Relaxed surfaces of Hf3Pd4As4 (Pm)

Miller indices refer to the conventional cell with roughly a = 6.6 Å, b = 3.9 Å, c = 7.7 Å, beta = 90.6°. A slab's termination, or an adsorbate's site, needn't be the most stable one. Unless it was free, the lattice is the bulk crystal's, which may come from another functional.

A (100) slab (16 As, 12 Hf and 16 Pd atoms), relaxed in RPBE with the first 24 atoms held:
44
Lattice="7.8062 0 0 0 7.9004 0 0 0 28.3442" pbc="T T F"
Hf 1.04 0 10.869
Hf 1.04 3.95 10.869
Pd 5.928 0 11.439
Pd 5.928 3.95 11.439
As 3.508 0 12.194
As 3.508 3.95 12.194
As 7.339 1.975 12.364
As 7.339 5.925 12.364
Pd 2.057 1.975 12.898
Pd 2.057 5.925 12.898
Hf 0.071 0 14.172
Hf 0.071 3.95 14.172
Pd 3.044 0 14.887
Pd 3.044 3.95 14.887
As 5.497 0 15.384
As 5.497 3.95 15.384
As 1.58 1.975 15.614
As 1.58 5.925 15.614
Pd 6.941 1.975 16.318
Pd 6.941 5.925 16.318
Hf 4.059 1.975 16.988
Hf 4.059 5.925 16.988
Hf 1.115 0 17.541
Hf 1.115 3.95 17.541
Hf 0.1 0 7.935
Pd 3.075 3.95 8.532
Pd 2.942 0 8.568
As 5.38 0 8.557
As 5.528 3.95 8.67
As 1.483 2.062 8.847
As 1.483 5.839 8.847
Pd 6.809 1.968 9.573
Pd 6.809 5.932 9.573
Hf 4.032 1.985 10.338
Hf 4.032 5.916 10.338
Pd 6.044 0 18.112
Pd 6.098 3.95 18.134
As 3.601 0 18.859
As 3.663 3.95 18.961
As 7.351 1.893 19.211
As 7.351 6.007 19.211
Pd 2.127 1.972 19.358
Pd 2.127 5.929 19.358
Hf 0.588 3.95 20.421

A (100) slab (16 As, 12 Hf and 16 Pd atoms), relaxed in RPBE with the first 33 atoms held:
44
Lattice="7.8062 0 0 0 7.9004 0 0 0 28.3442" pbc="T T F"
Hf 0.1 0 6.685
Pd 2.942 0 7.318
As 5.38 0 7.307
Pd 3.075 3.95 7.282
As 5.528 3.95 7.42
As 1.483 2.062 7.597
As 1.483 5.839 7.597
Pd 6.809 1.968 8.323
Pd 6.809 5.932 8.323
Hf 4.032 1.985 9.088
Hf 4.032 5.916 9.088
Hf 1.04 0 9.619
Hf 1.04 3.95 9.619
Pd 5.928 0 10.189
Pd 5.928 3.95 10.189
As 3.508 0 10.944
As 3.508 3.95 10.944
As 7.339 1.975 11.114
As 7.339 5.925 11.114
Pd 2.057 1.975 11.648
Pd 2.057 5.925 11.648
Hf 0.071 0 12.922
Hf 0.071 3.95 12.922
Pd 3.044 0 13.637
Pd 3.044 3.95 13.637
As 5.497 0 14.134
As 5.497 3.95 14.134
As 1.58 1.975 14.364
As 1.58 5.925 14.364
Pd 6.941 1.975 15.068
Pd 6.941 5.925 15.068
Hf 4.059 1.975 15.738
Hf 4.059 5.925 15.738
Hf 1.048 3.95 16.235
Hf 1.019 0 16.334
Pd 6.006 0 16.87
Pd 6.07 3.95 16.875
As 3.557 0 17.598
As 3.618 3.95 17.703
As 7.305 1.901 17.985
As 7.305 5.999 17.985
Pd 2.086 1.969 18.077
Pd 2.086 5.931 18.077
Hf 0.606 3.95 19.156

A (100) slab (16 As, 12 Hf and 16 Pd atoms), relaxed in RPBE with the first 31 atoms held:
44
Lattice="7.8062 0 0 0 7.9004 0 0 0 28.3442" pbc="T T F"
Hf 0.588 3.95 6.673
Pd 2.127 1.972 7.736
Pd 2.127 5.929 7.736
As 7.351 1.893 7.883
As 7.351 6.007 7.883
As 3.663 3.95 8.133
As 3.601 0 8.236
Pd 6.044 0 8.982
Pd 6.098 3.95 8.961
Hf 1.115 0 9.553
Hf 1.115 3.95 9.553
Hf 4.059 1.975 10.106
Hf 4.059 5.925 10.106
Pd 6.941 1.975 10.776
Pd 6.941 5.925 10.776
As 1.58 1.975 11.48
As 1.58 5.925 11.48
As 5.497 0 11.71
As 5.497 3.95 11.71
Pd 3.044 0 12.207
Pd 3.044 3.95 12.207
Hf 0.071 0 12.922
Hf 0.071 3.95 12.922
Pd 2.057 1.975 14.196
Pd 2.057 5.925 14.196
As 7.339 1.975 14.73
As 7.339 5.925 14.73
As 3.508 0 14.9
As 3.508 3.95 14.9
Pd 5.928 0 15.655
Pd 5.928 3.95 15.655
Hf 1.031 0 16.207
Hf 1.021 3.95 16.261
Hf 4.027 1.988 16.755
Hf 4.027 5.912 16.755
Pd 6.804 1.968 17.522
Pd 6.804 5.932 17.522
As 1.479 2.059 18.253
As 1.479 5.842 18.253
As 5.525 3.95 18.429
Pd 2.936 0 18.515
As 5.372 0 18.537
Pd 3.072 3.95 18.569
Hf 0.09 0 19.157

A (100) slab with H added as an adsorbate (16 As, 1 H, 12 Hf and 16 Pd atoms), relaxed in RPBE with the first 33 atoms held:
45
Lattice="7.8062 0 0 0 7.9004 0 0 0 28.3442" pbc="T T F"
Hf 0.1 0 6.685
Pd 2.942 0 7.318
As 5.38 0 7.307
Pd 3.075 3.95 7.282
As 5.528 3.95 7.42
As 1.483 2.062 7.597
As 1.483 5.839 7.597
Pd 6.809 1.968 8.323
Pd 6.809 5.932 8.323
Hf 4.032 1.985 9.088
Hf 4.032 5.916 9.088
Hf 1.04 0 9.619
Hf 1.04 3.95 9.619
Pd 5.928 0 10.189
Pd 5.928 3.95 10.189
As 3.508 0 10.944
As 3.508 3.95 10.944
As 7.339 1.975 11.114
As 7.339 5.925 11.114
Pd 2.057 1.975 11.648
Pd 2.057 5.925 11.648
Hf 0.071 0 12.922
Hf 0.071 3.95 12.922
Pd 3.044 0 13.637
Pd 3.044 3.95 13.637
As 5.497 0 14.134
As 5.497 3.95 14.134
As 1.58 1.975 14.364
As 1.58 5.925 14.364
Pd 6.941 1.975 15.068
Pd 6.941 5.925 15.068
Hf 4.059 1.975 15.738
Hf 4.059 5.925 15.738
Hf 1.079 3.95 16.224
Hf 0.999 0 16.353
Pd 5.98 0 16.885
Pd 6.115 3.95 16.883
As 3.508 0 17.595
As 3.627 3.95 17.635
As 7.289 1.904 18.007
As 7.289 5.998 18.006
Pd 2.041 2.025 18.078
Pd 2.041 5.876 18.077
Hf 0.477 3.951 19.323
H 0.237 3.95 21.181

A (100) slab with H added as an adsorbate (16 As, 1 H, 12 Hf and 16 Pd atoms), relaxed in RPBE with the first 31 atoms held:
45
Lattice="7.8062 0 0 0 7.9004 0 0 0 28.3442" pbc="T T F"
Hf 0.588 3.95 6.673
Pd 2.127 1.972 7.736
Pd 2.127 5.929 7.736
As 7.351 1.893 7.883
As 7.351 6.007 7.883
As 3.663 3.95 8.133
As 3.601 0 8.236
Pd 6.044 0 8.982
Pd 6.098 3.95 8.961
Hf 1.115 0 9.553
Hf 1.115 3.95 9.553
Hf 4.059 1.975 10.106
Hf 4.059 5.925 10.106
Pd 6.941 1.975 10.776
Pd 6.941 5.925 10.776
As 1.58 1.975 11.48
As 1.58 5.925 11.48
As 5.497 0 11.71
As 5.497 3.95 11.71
Pd 3.044 0 12.207
Pd 3.044 3.95 12.207
Hf 0.071 0 12.922
Hf 0.071 3.95 12.922
Pd 2.057 1.975 14.196
Pd 2.057 5.925 14.196
As 7.339 1.975 14.73
As 7.339 5.925 14.73
As 3.508 0 14.9
As 3.508 3.95 14.9
Pd 5.928 0 15.655
Pd 5.928 3.95 15.655
Hf 1.055 0 16.194
Hf 1.033 3.949 16.285
Hf 4.031 1.984 16.773
Hf 4.031 5.916 16.773
Pd 6.855 1.946 17.488
Pd 6.855 5.955 17.488
As 1.47 2.029 18.267
As 1.472 5.869 18.266
As 5.528 3.951 18.357
Pd 2.958 0 18.524
As 5.427 0 18.478
Pd 3.056 3.948 18.556
Hf 0.102 7.897 19.394
H 0.045 7.89 21.256

A (210) slab (12 As, 9 Hf and 12 Pd atoms), relaxed in RPBE with the first 11 atoms held:
33
Lattice="7.8062 0 0 0.0751 10.3409 0 0 0 21.3075" pbc="T T F"
As 6.377 4.878 10.049
As 0.617 9.993 10.114
Hf 6.841 2.126 10.246
Hf 0.079 7.317 10.221
Pd 5.9 9.648 10.522
Pd 1.016 4.424 10.586
Pd 1.953 1.758 10.682
Pd 4.913 6.856 10.767
Hf 3.898 3.991 11.098
As 2.46 6.535 11.147
As 4.373 1.271 11.259
As 6.4 1.803 7.248
As 0.571 7.028 7.336
Hf 6.965 9.525 7.808
Hf 0.128 4.416 7.874
Pd 0.985 1.466 8.078
Pd 6.018 6.727 8.167
Pd 5.05 3.647 8.314
As 4.484 8.697 8.306
Pd 1.997 8.982 8.329
As 2.537 3.472 8.461
Hf 3.945 0.972 8.67
Hf 6.923 5.104 12.713
Hf 0.193 10.269 12.725
As 6.376 7.87 12.807
Pd 5.932 2.346 12.901
As 0.631 2.586 12.936
Pd 0.998 7.367 13.043
Pd 4.862 9.834 13.101
Pd 2.028 4.722 13.183
Hf 3.868 7.033 13.412
As 4.548 4.42 13.81
As 2.45 9.315 13.873

A (210) slab (12 As, 9 Hf and 12 Pd atoms), relaxed in RPBE with the first 18 atoms held:
33
Lattice="7.8062 0 0 0.0751 10.3409 0 0 0 21.3075" pbc="T T F"
As 6.4 1.803 5.998
As 0.571 7.028 6.086
Hf 0.128 4.416 6.624
Hf 6.965 9.525 6.558
Pd 0.985 1.466 6.828
Pd 6.018 6.727 6.917
Pd 5.05 3.647 7.064
As 4.484 8.697 7.056
Pd 1.997 8.982 7.079
As 2.537 3.472 7.211
Hf 3.945 0.972 7.42
As 6.377 4.878 8.799
As 0.617 9.993 8.864
Hf 6.841 2.126 8.996
Hf 0.079 7.317 8.971
Pd 1.016 4.424 9.336
Pd 5.9 9.648 9.272
Pd 1.953 1.758 9.432
Pd 5.036 6.934 9.575
As 2.538 6.509 9.679
Hf 3.881 3.971 9.861
As 4.324 1.223 10.072
Hf 6.921 5.088 11.46
Hf 0.199 10.251 11.469
Pd 5.93 2.328 11.643
As 0.629 2.568 11.69
Pd 1.069 7.323 11.654
As 6.429 7.846 11.658
Pd 2.046 4.691 11.913
Pd 4.89 9.794 11.868
Hf 3.873 6.997 12.084
As 4.548 4.403 12.559
As 2.457 9.27 12.587

A (210) slab (12 As, 9 Hf and 12 Pd atoms), relaxed in RPBE with the first 16 atoms held:
33
Lattice="7.8062 0 0 0.0751 10.3409 0 0 0 21.3075" pbc="T T F"
As 4.548 4.42 6.247
As 2.45 9.315 6.184
Hf 3.868 7.033 6.646
Pd 2.028 4.722 6.874
Pd 0.998 7.367 7.015
Pd 4.862 9.834 6.956
As 0.631 2.586 7.122
Pd 5.932 2.346 7.156
Hf 6.923 5.104 7.344
As 6.376 7.87 7.251
Hf 0.193 10.269 7.332
As 4.373 1.271 8.799
As 2.46 6.535 8.91
Hf 3.898 3.991 8.959
Pd 4.913 6.856 9.29
Pd 1.953 1.758 9.376
Pd 1.068 4.394 9.615
Pd 5.915 9.581 9.705
Hf 6.906 2.083 9.805
Hf 0.073 7.305 9.862
As 0.674 9.989 9.899
As 6.351 4.878 9.963
Hf 3.969 0.987 11.393
As 2.556 3.473 11.693
Pd 5.066 3.655 11.72
Pd 1.99 8.964 11.714
Pd 5.999 6.721 11.891
As 4.478 8.722 11.897
Pd 1.012 1.452 11.971
Hf 0.11 4.421 12.193
Hf 6.991 9.537 12.275
As 0.554 7.035 12.735
As 6.435 1.832 12.808

A (210) slab with H added as an adsorbate (12 As, 1 H, 9 Hf and 12 Pd atoms), relaxed in RPBE with the first 16 atoms held:
34
Lattice="7.8062 0 0 0.0751 10.3409 0 0 0 21.3075" pbc="T T F"
As 4.548 4.42 6.247
As 2.45 9.315 6.184
Hf 3.868 7.033 6.646
Pd 2.028 4.722 6.874
Pd 0.998 7.367 7.015
Pd 4.862 9.834 6.956
As 0.631 2.586 7.122
Pd 5.932 2.346 7.156
Hf 6.923 5.104 7.344
As 6.376 7.87 7.251
Hf 0.193 10.269 7.332
As 4.373 1.271 8.799
As 2.46 6.535 8.91
Hf 3.898 3.991 8.959
Pd 4.913 6.856 9.29
Pd 1.953 1.758 9.376
Pd 1.039 4.399 9.547
Pd 5.926 9.606 9.645
Hf 6.905 2.066 9.83
Hf 0.084 7.322 9.864
As 0.696 9.975 9.899
As 6.348 4.874 9.962
Hf 3.945 0.92 11.448
As 2.557 3.507 11.563
Pd 5.076 3.619 11.711
As 4.473 8.626 11.656
Pd 6.045 6.714 11.906
Pd 1.949 9.11 11.95
Pd 1.012 1.521 12.096
Hf 0.129 4.417 12.169
Hf 6.973 9.52 12.236
H 2.344 0.365 12.74
As 0.617 6.995 12.691
As 6.392 1.784 12.796

A (210) slab with H added as an adsorbate (12 As, 1 H, 9 Hf and 12 Pd atoms), relaxed in RPBE with the first 18 atoms held:
34
Lattice="7.8062 0 0 0.0751 10.3409 0 0 0 21.3075" pbc="T T F"
As 6.4 1.803 5.998
As 0.571 7.028 6.086
Hf 0.128 4.416 6.624
Hf 6.965 9.525 6.558
Pd 0.985 1.466 6.828
Pd 6.018 6.727 6.917
Pd 5.05 3.647 7.064
As 4.484 8.697 7.056
Pd 1.997 8.982 7.079
As 2.537 3.472 7.211
Hf 3.945 0.972 7.42
As 6.377 4.878 8.799
As 0.617 9.993 8.864
Hf 6.841 2.126 8.996
Hf 0.079 7.317 8.971
Pd 1.016 4.424 9.336
Pd 5.9 9.648 9.272
Pd 1.953 1.758 9.432
Pd 5.011 6.91 9.535
As 2.533 6.505 9.693
Hf 3.9 3.948 9.885
As 4.34 1.222 10.079
Hf 6.903 5.075 11.453
Hf 0.186 10.304 11.51
As 0.633 2.618 11.643
Pd 1.086 7.407 11.644
As 6.423 7.846 11.571
Pd 5.926 2.319 11.724
Pd 2.037 4.757 11.909
Pd 4.935 9.854 12.027
Hf 3.884 7.016 12.073
H 6.229 0.601 12.605
As 4.536 4.428 12.58
As 2.506 9.318 12.581

A (210) slab with H added as an adsorbate (12 As, 1 H, 9 Hf and 12 Pd atoms), relaxed in RPBE with the first 18 atoms held:
34
Lattice="7.8062 0 0 0.0751 10.3409 0 0 0 21.3075" pbc="T T F"
As 6.4 1.803 5.998
As 0.571 7.028 6.086
Hf 0.128 4.416 6.624
Hf 6.965 9.525 6.558
Pd 0.985 1.466 6.828
Pd 6.018 6.727 6.917
Pd 5.05 3.647 7.064
As 4.484 8.697 7.056
Pd 1.997 8.982 7.079
As 2.537 3.472 7.211
Hf 3.945 0.972 7.42
As 6.377 4.878 8.799
As 0.617 9.993 8.864
Hf 6.841 2.126 8.996
Hf 0.079 7.317 8.971
Pd 1.016 4.424 9.336
Pd 5.9 9.648 9.272
Pd 1.953 1.758 9.432
Pd 5.049 6.947 9.587
As 2.536 6.51 9.731
Hf 3.883 3.955 9.847
As 4.329 1.224 10.075
Hf 7.862 10.29 11.429
Hf 6.91 5.09 11.455
Pd 5.908 2.344 11.66
As 0.611 2.565 11.698
Pd 1.057 7.333 11.702
As 6.434 7.832 11.715
Pd 2.023 4.681 11.908
Pd 4.91 9.78 11.898
Hf 3.884 6.951 12.069
As 4.53 4.393 12.576
As 2.438 9.337 12.632
H 2.25 9.452 14.154
